Relaxed structures from a DFT study of Sb at the coincidence interface of Cu(111) with β-Si3N4(0001)

They can include metastable forms and reference structures, such as a clean host or a free molecule. Learned potentials proposed many of the starting structures, and made any amorphous part.

A slab (Cu59N32SbSi24), relaxed in r2SCAN with the first 23 atoms held:
116
Lattice="7.5849 0 0 -3.7924 6.5687 0 0 0 37.65" pbc="T T F"
N 2.398 0.211 15.464
N 6.218 1.977 15.464
Si 0.215 2.674 15.516
N 0.006 4.386 15.549
N 2.779 4.402 15.464
Si -1.581 5.061 15.516
Si 1.384 5.423 15.516
Si 2.376 1.151 16.909
Si 5.415 1.488 16.909
N 1.024 2.183 16.947
N 3.798 2.197 16.91
Si 3.604 3.951 16.909
N -2.411 4.607 16.947
N 1.406 6.37 16.947
Cu 0.073 2.856 18.585
Cu -1.353 5.094 18.585
Cu 1.298 5.21 18.585
Cu 3.698 0.677 18.944
Cu 5.165 2.87 18.944
Cu 2.532 3.043 18.944
Cu 1.276 0.68 18.962
Cu 6.373 0.77 18.962
Cu 3.747 5.14 18.962
N 0.006 4.386 6.497
N 2.367 0.26 6.712
N 6.192 1.925 6.712
N 2.837 4.405 6.712
Si -0.025 2.71 6.967
Si 1.473 5.198 6.967
Si -1.43 5.251 6.967
Si 2.404 1.184 8.116
Si 5.373 1.495 8.116
Si 3.619 3.911 8.116
N 3.798 2.197 8.157
N 1.031 2.269 8.218
N -2.34 4.557 8.218
N 1.327 6.332 8.218
N 2.35 0.248 9.64
N 6.21 1.916 9.64
N 0.006 4.386 9.645
N 2.835 4.426 9.64
Si 0.184 2.659 9.695
Si -1.579 5.095 9.695
Si 1.413 5.404 9.695
Si 2.412 1.171 11.101
Si 5.38 1.509 11.101
N 1.013 2.193 11.132
N 3.798 2.197 11.111
Si 3.603 3.911 11.101
N -2.397 4.611 11.132
N 1.402 6.355 11.132
N 2.387 0.226 12.563
N 6.211 1.96 12.563
Si 0.203 2.672 12.588
N 0.006 4.386 12.589
N 2.797 4.404 12.563
Si -1.577 5.073 12.588
Si 1.392 5.414 12.588
Si 2.41 1.169 14.017
Si 5.383 1.508 14.017
N 1.011 2.185 14.038
N 3.798 2.197 14.043
Si 3.603 3.913 14.017
N -2.402 4.617 14.037
N 1.41 6.357 14.038
Cu 0.002 4.394 20.652
Cu 5.051 0.007 20.931
Cu -1.216 2.22 20.941
Cu 1.263 2.218 20.923
Cu -2.511 4.39 20.925
Cu 2.492 4.423 20.939
Cu -1.267 6.533 20.938
Cu 0.002 0.012 20.979
Cu 3.795 2.204 20.958
Cu 0.003 1.484 23.008
Cu 2.518 1.471 22.978
Cu 5.067 1.486 22.991
Cu -1.251 3.682 22.953
Cu 1.244 3.682 22.957
Cu 3.783 3.684 22.985
Cu -0.002 5.844 22.964
Cu -2.529 5.859 23.008
Cu 2.521 5.864 23.011
Cu 3.785 0.758 25.03
Cu 2.512 2.945 25.024
Cu -0.008 2.955 25.043
Cu 5.051 2.958 25.039
Cu -1.27 5.135 25.044
Cu 1.258 0.765 25.075
Cu 6.315 0.758 25.067
Cu 1.253 5.141 25.05
Cu 3.789 5.145 25.064
Cu 2.526 0.032 27.117
Cu 5.054 0.031 27.121
Cu 7.563 0.035 27.146
Cu -1.271 2.226 27.102
Cu 1.249 2.245 27.126
Cu 3.772 2.223 27.086
Cu -2.537 4.425 27.109
Cu -0.012 4.42 27.11
Cu 2.514 4.426 27.095
Cu 2.487 1.499 29.139
Cu 5.045 1.503 29.112
Cu 3.764 3.71 29.101
Cu -0.032 1.528 29.173
Cu -1.268 3.702 29.189
Cu 1.25 3.752 29.173
Cu -2.536 5.863 29.167
Cu 0 5.873 29.181
Cu 3.648 5.173 31.024
Cu 1.202 0.744 31.116
Cu 6.248 0.721 31.058
Cu 4.969 2.958 31.082
Cu 3.727 0.824 31.167
Cu 2.494 2.925 31.16
Sb 1.046 5.07 31.525

A slab (Cu59N32SbSi24), relaxed in r2SCAN with the first 23 atoms held:
116
Lattice="7.5849 0 0 -3.7924 6.5687 0 0 0 37.65" pbc="T T F"
N 2.398 0.211 15.464
N 6.218 1.977 15.464
Si 0.215 2.674 15.516
N 0.006 4.386 15.549
N 2.779 4.402 15.464
Si -1.581 5.061 15.516
Si 1.384 5.423 15.516
Si 2.376 1.151 16.909
Si 5.415 1.488 16.909
N 1.024 2.183 16.947
N 3.798 2.197 16.91
Si 3.604 3.951 16.909
N -2.411 4.607 16.947
N 1.406 6.37 16.947
Cu 0.073 2.856 18.585
Cu -1.353 5.094 18.585
Cu 1.298 5.21 18.585
Cu 3.698 0.677 18.944
Cu 5.165 2.87 18.944
Cu 2.532 3.043 18.944
Cu 1.276 0.68 18.962
Cu 6.373 0.77 18.962
Cu 3.747 5.14 18.962
N 0.006 4.386 6.496
N 2.367 0.26 6.712
N 6.191 1.925 6.712
N 2.837 4.404 6.712
Si -0.025 2.71 6.967
Si 1.473 5.197 6.967
Si -1.43 5.251 6.966
Si 2.404 1.184 8.116
Si 5.373 1.495 8.116
Si 3.619 3.911 8.116
N 3.798 2.196 8.157
N 1.031 2.269 8.218
N -2.34 4.557 8.218
N 1.327 6.332 8.218
N 2.35 0.248 9.64
N 6.21 1.916 9.64
N 0.006 4.386 9.645
N 2.835 4.425 9.64
Si 0.184 2.659 9.695
Si -1.579 5.095 9.695
Si 1.413 5.404 9.695
Si 2.412 1.17 11.1
Si 5.38 1.509 11.1
N 1.013 2.193 11.131
N 3.798 2.196 11.111
Si 3.603 3.91 11.1
N -2.397 4.61 11.131
N 1.402 6.355 11.131
N 2.387 0.226 12.563
N 6.211 1.96 12.563
Si 0.203 2.672 12.588
N 0.006 4.386 12.589
N 2.797 4.404 12.563
Si -1.577 5.072 12.588
Si 1.392 5.414 12.588
Si 2.409 1.169 14.017
Si 5.383 1.508 14.017
N 1.011 2.185 14.037
N 3.798 2.196 14.043
Si 3.603 3.913 14.017
N -2.403 4.617 14.037
N 1.41 6.357 14.037
Cu 0.001 4.39 20.652
Cu 5.049 0 20.929
Cu -1.219 2.217 20.945
Cu 1.262 2.212 20.927
Cu -2.513 4.384 20.925
Cu 2.487 4.42 20.933
Cu -1.27 6.53 20.941
Cu 0.001 0.012 20.982
Cu 3.793 2.201 20.956
Cu -0.003 1.478 23.014
Cu 2.518 1.462 22.986
Cu 5.058 1.473 22.985
Cu -1.254 3.676 22.964
Cu 1.239 3.675 22.955
Cu 3.775 3.676 22.98
Cu -2.533 5.844 23.005
Cu -0.007 5.834 22.963
Cu 2.518 5.85 23.006
Cu 3.781 0.742 25.044
Cu 2.506 2.94 25.026
Cu 5.04 2.946 25.023
Cu 1.249 0.741 25.064
Cu 6.302 0.742 25.058
Cu -0.01 2.946 25.051
Cu -1.276 5.125 25.056
Cu 1.243 5.125 25.052
Cu 3.784 5.131 25.068
Cu 2.511 0.006 27.124
Cu 5.03 0.002 27.119
Cu 7.558 0.022 27.141
Cu 1.247 2.225 27.104
Cu 3.763 2.22 27.081
Cu 6.292 2.218 27.081
Cu -2.539 4.398 27.124
Cu -0.005 4.391 27.148
Cu 2.495 4.394 27.106
Cu -0.027 1.545 29.122
Cu 2.48 1.488 29.113
Cu 5.012 1.47 29.118
Cu 3.735 3.691 29.119
Cu -1.272 3.694 29.176
Cu -0.025 5.827 29.225
Cu 2.446 5.822 29.174
Cu -2.541 5.859 29.195
Cu 1.166 0.813 31.131
Cu 3.685 0.825 31.105
Cu 6.226 0.761 31.13
Cu 2.412 3.021 31.07
Cu 3.724 5.166 31.125
Cu 4.883 2.961 31.166
Sb -0.147 3.122 31.485

A slab (Cu60N32SbSi24), relaxed in r2SCAN with the first 23 atoms held:
117
Lattice="7.5849 0 0 -3.7924 6.5687 0 0 0 37.65" pbc="T T F"
N 2.398 0.211 15.464
N 6.218 1.977 15.464
Si 0.215 2.674 15.516
N 0.006 4.386 15.549
N 2.779 4.402 15.464
Si -1.581 5.061 15.516
Si 1.384 5.423 15.516
Si 2.376 1.151 16.909
Si 5.415 1.488 16.909
N 1.024 2.183 16.947
N 3.798 2.197 16.91
Si 3.604 3.951 16.909
N -2.411 4.607 16.947
N 1.406 6.37 16.947
Cu 0.073 2.856 18.585
Cu -1.353 5.094 18.585
Cu 1.298 5.21 18.585
Cu 3.698 0.677 18.944
Cu 5.165 2.87 18.944
Cu 2.532 3.043 18.944
Cu 1.276 0.68 18.962
Cu 6.373 0.77 18.962
Cu 3.747 5.14 18.962
Sb 4.002 4.464 5.05
N -0.048 4.332 6.464
N 2.422 0.209 6.728
N 6.192 1.843 6.702
Si -1.697 5.168 6.694
N 2.784 4.472 6.773
Si -0.047 2.677 6.957
Si 1.304 5.192 7.008
Si 2.41 1.14 8.096
Si 5.366 1.483 8.12
N 3.789 2.196 8.136
N 1.035 2.261 8.199
Si 3.628 3.896 8.212
N -2.382 4.576 8.21
N 1.313 6.318 8.247
N 2.359 0.247 9.637
N 6.206 1.903 9.633
N -0.009 4.371 9.63
Si 0.184 2.648 9.685
N 2.799 4.412 9.664
Si -1.593 5.098 9.65
Si 1.378 5.395 9.725
Si 2.409 1.166 11.096
Si 5.377 1.509 11.104
N 1.008 2.187 11.124
N 3.796 2.198 11.102
Si 3.605 3.911 11.12
N -2.402 4.618 11.114
N 1.393 6.355 11.143
N 2.387 0.226 12.56
N 6.209 1.959 12.561
Si 0.202 2.67 12.585
N 0.003 4.384 12.58
N 2.794 4.404 12.57
Si -1.581 5.073 12.577
Si 1.387 5.412 12.599
Si 2.408 1.167 14.018
Si 5.382 1.509 14.02
N 1.009 2.184 14.033
N 3.798 2.196 14.038
Si 3.605 3.913 14.024
N -2.401 4.617 14.031
N 1.408 6.358 14.039
Cu 0.005 4.387 20.653
Cu -1.215 2.215 20.94
Cu 1.266 2.21 20.926
Cu -2.511 4.383 20.926
Cu 2.494 4.415 20.94
Cu -1.267 6.528 20.94
Cu 1.258 6.567 20.927
Cu 0.004 0.008 20.981
Cu 3.797 2.197 20.958
Cu 0.002 1.477 23.006
Cu 2.522 1.46 22.987
Cu 5.067 1.471 22.989
Cu -1.251 3.67 22.96
Cu 1.245 3.669 22.956
Cu 3.783 3.669 22.988
Cu -2.527 5.843 23.007
Cu -0.002 5.831 22.959
Cu 2.52 5.85 23.005
Cu 3.792 0.737 25.037
Cu -0.002 2.937 25.05
Cu 2.516 2.93 25.035
Cu 5.054 2.938 25.036
Cu 1.253 5.12 25.049
Cu 1.254 0.742 25.062
Cu 6.319 0.737 25.062
Cu -1.265 5.116 25.051
Cu 3.79 5.125 25.061
Cu 2.52 0.011 27.103
Cu 5.047 0.011 27.11
Cu 7.575 0.013 27.141
Cu -1.272 2.205 27.1
Cu 1.253 2.206 27.111
Cu 3.782 2.202 27.096
Cu -2.534 4.394 27.112
Cu -0.01 4.392 27.124
Cu 2.517 4.394 27.1
Cu 2.498 1.465 29.137
Cu 5.06 1.466 29.137
Cu 3.777 3.684 29.137
Cu -0.015 1.512 29.185
Cu -1.263 3.674 29.186
Cu 1.235 3.676 29.188
Cu -2.511 5.839 29.184
Cu -0.015 5.836 29.186
Cu 2.483 5.834 29.187
Cu 1.248 0.745 31.134
Cu 6.308 0.742 31.135
Cu 3.78 0.786 31.123
Cu 2.553 2.912 31.124
Cu 5.005 2.912 31.122
Cu 3.782 5.126 31.135

A slab (Cu60N32SbSi24), relaxed in r2SCAN with the first 23 atoms held:
117
Lattice="7.5849 0 0 -3.7924 6.5687 0 0 0 37.65" pbc="T T F"
N 2.398 0.211 15.464
N 6.218 1.977 15.464
Si 0.215 2.674 15.516
N 0.006 4.386 15.549
N 2.779 4.402 15.464
Si -1.581 5.061 15.516
Si 1.384 5.423 15.516
Si 2.376 1.151 16.909
Si 5.415 1.488 16.909
N 1.024 2.183 16.947
N 3.798 2.197 16.91
Si 3.604 3.951 16.909
N -2.411 4.607 16.947
N 1.406 6.37 16.947
Cu 0.073 2.856 18.585
Cu -1.353 5.094 18.585
Cu 1.298 5.21 18.585
Cu 3.698 0.677 18.944
Cu 5.165 2.87 18.944
Cu 2.532 3.043 18.944
Cu 1.276 0.68 18.962
Cu 6.373 0.77 18.962
Cu 3.747 5.14 18.962
Sb 5.662 0.885 5.05
N -0.014 4.46 6.464
N 2.294 0.301 6.702
N 2.764 4.381 6.728
Si 1.535 5.47 6.695
N 6.275 1.937 6.772
Si 0.054 2.86 7.008
Si -1.448 5.288 6.957
Si 2.396 1.196 8.12
N 3.802 2.204 8.135
Si 3.578 3.926 8.096
Si 5.356 1.495 8.211
N 1.025 2.288 8.247
N -2.349 4.557 8.198
N 1.365 6.359 8.211
N 2.34 0.258 9.633
N 0 4.407 9.63
N 2.83 4.418 9.637
N 6.216 1.955 9.664
Si 0.193 2.693 9.725
Si -1.589 5.101 9.684
Si 1.422 5.415 9.65
Si 2.413 1.173 11.103
Si 5.379 1.507 11.12
N 1.018 2.2 11.143
N 3.8 2.198 11.102
Si 3.6 3.915 11.096
N -2.4 4.618 11.124
N 1.411 6.355 11.114
N 2.387 0.228 12.56
N 6.212 1.962 12.57
Si 0.204 2.677 12.599
N 0.005 4.389 12.58
N 2.798 4.404 12.56
Si -1.579 5.074 12.585
Si 1.394 5.417 12.577
Si 2.411 1.169 14.02
Si 5.382 1.506 14.024
N 1.013 2.186 14.039
N 3.799 2.197 14.038
Si 3.602 3.915 14.017
N -2.402 4.618 14.033
N 1.41 6.355 14.031
Cu 0.005 4.387 20.653
Cu -1.215 2.215 20.94
Cu 1.266 2.21 20.926
Cu -2.511 4.383 20.926
Cu 2.494 4.416 20.94
Cu -1.266 6.528 20.94
Cu 1.258 6.567 20.927
Cu 0.004 0.008 20.981
Cu 3.797 2.197 20.958
Cu 0.002 1.477 23.006
Cu 2.522 1.46 22.987
Cu 5.067 1.471 22.989
Cu -1.25 3.67 22.96
Cu 1.245 3.669 22.956
Cu 3.783 3.669 22.988
Cu -2.527 5.843 23.007
Cu -0.001 5.831 22.959
Cu 2.52 5.85 23.005
Cu 3.792 0.737 25.037
Cu -0.002 2.937 25.05
Cu 2.516 2.93 25.035
Cu 5.054 2.938 25.036
Cu 1.253 5.12 25.049
Cu 1.254 0.742 25.062
Cu 6.319 0.737 25.062
Cu -1.265 5.116 25.051
Cu 3.79 5.125 25.061
Cu 2.52 0.012 27.103
Cu 5.047 0.011 27.11
Cu 7.575 0.013 27.141
Cu -1.272 2.205 27.1
Cu 1.253 2.206 27.111
Cu 3.782 2.202 27.096
Cu -2.534 4.394 27.112
Cu -0.01 4.392 27.124
Cu 2.517 4.394 27.1
Cu 2.498 1.465 29.137
Cu 5.06 1.466 29.137
Cu 3.777 3.684 29.137
Cu -0.015 1.512 29.185
Cu -1.263 3.674 29.186
Cu 1.235 3.676 29.188
Cu -2.511 5.839 29.184
Cu -0.015 5.836 29.186
Cu 2.483 5.834 29.187
Cu 1.248 0.745 31.134
Cu 6.308 0.742 31.136
Cu 3.78 0.787 31.123
Cu 2.554 2.912 31.124
Cu 5.005 2.912 31.123
Cu 3.782 5.126 31.135

A slab (Cu60N32SbSi24, net moment 1 μB), relaxed in r2SCAN with the first 23 atoms held:
117
Lattice="7.5849 0 0 -3.7924 6.5687 0 0 0 37.65" pbc="T T F"
N 2.398 0.211 15.464
N 6.218 1.977 15.464
Si 0.215 2.674 15.516
N 0.006 4.386 15.549
N 2.779 4.402 15.464
Si -1.581 5.061 15.516
Si 1.384 5.423 15.516
Si 2.376 1.151 16.909
Si 5.415 1.488 16.909
N 1.024 2.183 16.947
N 3.798 2.197 16.91
Si 3.604 3.951 16.909
N -2.411 4.607 16.947
N 1.406 6.37 16.947
Cu 0.073 2.856 18.585
Cu -1.353 5.094 18.585
Cu 1.298 5.21 18.585
Cu 3.698 0.677 18.944
Cu 5.165 2.87 18.944
Cu 2.532 3.043 18.944
Cu 1.276 0.68 18.962
Cu 6.373 0.77 18.962
Cu 3.747 5.14 18.962
Sb 4.014 4.4 5.044
N -0.046 4.334 6.467
N 2.414 0.211 6.726
N 6.198 1.84 6.704
Si -1.696 5.172 6.694
N 2.788 4.476 6.771
Si -0.044 2.677 6.958
Si 1.308 5.194 7.006
Si 2.411 1.141 8.092
Si 5.367 1.482 8.118
N 3.791 2.199 8.133
N 1.038 2.264 8.203
Si 3.627 3.9 8.208
N -2.381 4.577 8.211
N 1.311 6.318 8.249
N 2.359 0.248 9.637
N 6.207 1.904 9.634
N -0.009 4.371 9.637
Si -1.593 5.099 9.649
Si 0.185 2.648 9.685
N 2.799 4.413 9.664
Si 1.378 5.396 9.724
Si 2.409 1.166 11.094
Si 5.378 1.509 11.102
N 1.009 2.187 11.126
N 3.796 2.198 11.105
Si 3.605 3.911 11.117
N -2.402 4.619 11.116
N 1.393 6.356 11.145
N 2.388 0.226 12.561
N 6.209 1.959 12.562
Si 0.202 2.67 12.584
N 0.003 4.384 12.585
N 2.794 4.405 12.571
Si -1.581 5.073 12.576
Si 1.387 5.412 12.598
Si 2.408 1.168 14.015
Si 5.382 1.509 14.018
N 1.009 2.184 14.035
N 3.798 2.196 14.042
Si 3.605 3.913 14.021
N -2.401 4.618 14.033
N 1.408 6.358 14.041
Cu 0.005 4.387 20.654
Cu -1.214 2.215 20.94
Cu 1.267 2.21 20.926
Cu -2.511 4.383 20.926
Cu 2.495 4.415 20.94
Cu -1.266 6.528 20.94
Cu 1.258 6.567 20.927
Cu 0.005 0.008 20.981
Cu 3.798 2.197 20.958
Cu 0.003 1.477 23.006
Cu 2.523 1.46 22.987
Cu 5.068 1.471 22.989
Cu -1.25 3.669 22.959
Cu 1.246 3.669 22.956
Cu 3.784 3.669 22.988
Cu -2.526 5.843 23.007
Cu -0.001 5.831 22.959
Cu 2.521 5.849 23.005
Cu 3.793 0.736 25.037
Cu -0.001 2.936 25.049
Cu 2.517 2.93 25.035
Cu 5.055 2.937 25.036
Cu 1.254 5.12 25.049
Cu 1.255 0.741 25.061
Cu 6.32 0.737 25.062
Cu -1.264 5.116 25.051
Cu 3.791 5.125 25.061
Cu 2.521 0.011 27.102
Cu 5.049 0.011 27.11
Cu 7.576 0.013 27.141
Cu -1.27 2.205 27.1
Cu 1.254 2.206 27.111
Cu 3.784 2.202 27.096
Cu -2.533 4.394 27.112
Cu -0.009 4.392 27.124
Cu 2.518 4.394 27.1
Cu 2.499 1.464 29.136
Cu 5.062 1.466 29.137
Cu 3.778 3.684 29.136
Cu -0.014 1.512 29.184
Cu -1.261 3.673 29.185
Cu 1.236 3.675 29.188
Cu -2.51 5.838 29.184
Cu -0.014 5.835 29.186
Cu 2.484 5.834 29.186
Cu 1.249 0.745 31.133
Cu 6.31 0.742 31.135
Cu 3.781 0.786 31.122
Cu 2.555 2.912 31.123
Cu 5.007 2.912 31.122
Cu 3.783 5.126 31.134
